Relaxed structures: Mn3Cr5Fe3Si5

In Mn3Cr5Fe3Si5, a fraction x of the Cr atoms was replaced by Co. Every composition used one cell of 16 atoms with 5 of these sites, and the atoms and the lattice relaxed.

Mn3Cr5Fe3Si5 (R3m), spin-polarized, relaxed in r2SCAN (doubtful):
{"group": "R3m", "cell": {"a": 8.112, "c": 9.966}, "sites": [["Cr", "3a", 0, 0, 0.2462], ["Cr", "3a", 0, 0, 0.7479], ["Cr", "9b", 0.0022, 0.5011, 0.7503], ["Fe", "9b", 0.1735, 0.347, 0.5862], ["Mn", "9b", 0.0005, 0.5002, 0.9998], ["Si", "3a", 0, 0, 0.5023], ["Si", "3a", 0, 0, 0.9974], ["Si", "9b", 0.0057, 0.5029, 0.4992]]}

Mn3Cr4Fe3CoSi5 (R3m), spin-polarized, relaxed in PBEsol (doubtful):
{"group": "R3m", "cell": {"a": 7.907, "c": 9.703}, "sites": [["Co", "3a", 0, 0, 0.2416], ["Cr", "3a", 0, 0, 0.7476], ["Cr", "9b", 0.1672, 0.3344, 0.0839], ["Fe", "9b", 0.172, 0.344, 0.5863], ["Mn", "9b", 0.0003, 0.5001, 0.0006], ["Si", "3a", 0, 0, 0.5004], ["Si", "3a", 0, 0, 0.9976], ["Si", "9b", 0.0014, 0.5007, 0.5001]]}

Mn3Cr2Fe3Co3Si5 (R3m), spin-polarized, relaxed in PBEsol (doubtful):
{"group": "R3m", "cell": {"a": 7.84, "c": 9.638}, "sites": [["Co", "9b", 0.0065, 0.5033, 0.7495], ["Cr", "3a", 0, 0, 0.2508], ["Cr", "3a", 0, 0, 0.7498], ["Fe", "9b", 0.1681, 0.3361, 0.5835], ["Mn", "9b", 0.0004, 0.5002, 0.0002], ["Si", "3a", 0, 0, 0.4997], ["Si", "3a", 0, 0, 0.9991], ["Si", "9b", 0.0007, 0.5004, 0.5004]]}

Mn3CrFe3Co4Si5 (R3m), spin-polarized, relaxed in PBEsol (doubtful):
{"group": "R3m", "cell": {"a": 7.824, "c": 9.62}, "sites": [["Co", "3a", 0, 0, 0.7539], ["Co", "9b", 0.0103, 0.5052, 0.7492], ["Cr", "3a", 0, 0, 0.2529], ["Fe", "9b", 0.1675, 0.335, 0.5839], ["Mn", "9b", 0.0053, 0.5027, 0.9987], ["Si", "3a", 0, 0, 0.5056], ["Si", "3a", 0, 0, 0.997], ["Si", "9b", 0.007, 0.5035, 0.4984]]}

Mn3Fe3Co5Si5 (R3m), spin-polarized, relaxed in PBEsol:
{"group": "R3m", "cell": {"a": 7.815, "c": 9.591}, "sites": [["Co", "3a", 0, 0, 0.2463], ["Co", "3a", 0, 0, 0.7527], ["Co", "9b", 0.0073, 0.5037, 0.7491], ["Fe", "9b", 0.1687, 0.3374, 0.5843], ["Mn", "9b", 0.1667, 0.3334, 0.3341], ["Si", "3a", 0, 0, 0.5004], ["Si", "3a", 0, 0, 0.9977], ["Si", "9b", 0.0012, 0.5006, 0.5001]]}
